Computed properties of NaTlS (P3m1)

NaTlS was modelled from RbTlS (P3m1; itself a constructed crystal) by replacing Rb by Na.

Method
We optimised the atoms and lattice with plane-wave r2SCAN in VASP, keeping the symmetry. We then ran the hybrid HSE06 (VASP) on the result.

Computing times, on virtual CPUs of a shared Intel Xeon server
Method | k-points | One run
r2SCAN (VASP) | 8×8×5 | 52 s on 1 CPU
SCAN+rVV10 (VASP) | 8×8×5 | 69 s on 1 CPU
DD-r2SCANH (VASP) | 4×4×3 | 84 s on 1 CPU
HSE06 (VASP) | 4×4×3 | 1.9 min on 1 CPU
RPA@r2SCAN (VASP) | n/a | 20 min on 8 CPUs
One run is the wall time to compute the 3-atom cell from scratch, at fixed geometry with those k-points, plus any analysis of its bands, orbitals and charges, which differs between methods. One run of DD-r2SCANH (VASP) leaves out the run for its permittivity. Semilocal runs correct the energies, forces and stresses of HSE06 (VASP) for a coarse k-mesh, and a single run's time leaves them out. The RPA's time for a cell covers about twenty starts of its program, on the primitive cell and several k-meshes, which count as one run.

Spin-orbit coupling is left out of the gap, though the crystal holds Tl. The formation energy's elemental references include the S8 molecule. A mobility here is the drift mobility that phonons alone allow, with no impurities, defects or alloy disorder; a Hall mobility can be 0.6 to 2 times that. It is from the Boltzmann equation at the r2SCAN geometry, with bands fitted to a separate HSE06 run and spin–orbit coupling added. The phonons and couplings are PBEsol's, as the program for them takes no meta-GGA. The phonons are adjusted to match the speeds of sound and zone-centre vibrations of r2SCAN (VASP), and PBEsol's permittivity is lowered by a rule tuned to measured ones. In tests with r2SCAN the mobility was 0.7 to 1.2 times the highest measured one for the purest crystals (Si, Ge, GaAs and InP). Across 33 crystals this ratio was typically 1.3, as it was with PBEsol, and between 0.8 and 5 in four cases out of five. A change of under about 10% can be numerical. For electrons, two kinds of valley lie so close in energy that HSE06's usual error could change the mobility greatly. The HSE06 k-mesh is coarse, which can put its gap about 0.05 eV off.

Structure
The crystal is trigonal (P3m1). Its primitive cell in extended XYZ format, in Å:
3
Lattice="4.0864 0 0 -2.0432 3.5389 0 0 0 5.6568" pbc="T T T"
S 2.043 1.18 4.175
Na 0 0 5.551
Tl 0 2.359 2.583

Stability
At 0 K, r2SCAN finds no imaginary vibration at the zone centre. The RPA's numerical error is about 5 meV per atom in a crystal with a clear gap and 15 in one without, or at times three times that, so it doesn't resolve smaller differences. In RPA@r2SCAN (VASP), at the r2SCAN geometry, this crystal's formation energy from the elements is −0.832 eV/atom.

Properties
Property | Method and value
Band gap (eV) | r2SCAN gives 1.97, HSE06 gives 2.19
Formation energy (eV/atom) | r2SCAN gives −0.811
Volume per atom (Å³) | r2SCAN gives 27.27
Electron mobility at 300 K (mean over directions), in cm²/(V s) | r2SCAN gives 48.4

In r2SCAN the gap is indirect; the valence edge is mainly S p; the conduction edge is mainly Tl p and S s. LDA in the program GPAW disagrees on the volume per atom, giving 24.64 Å³. Local-orbital PBEsol+D3(BJ) in the program SIESTA disagrees on the volume per atom, giving 24.94 Å³.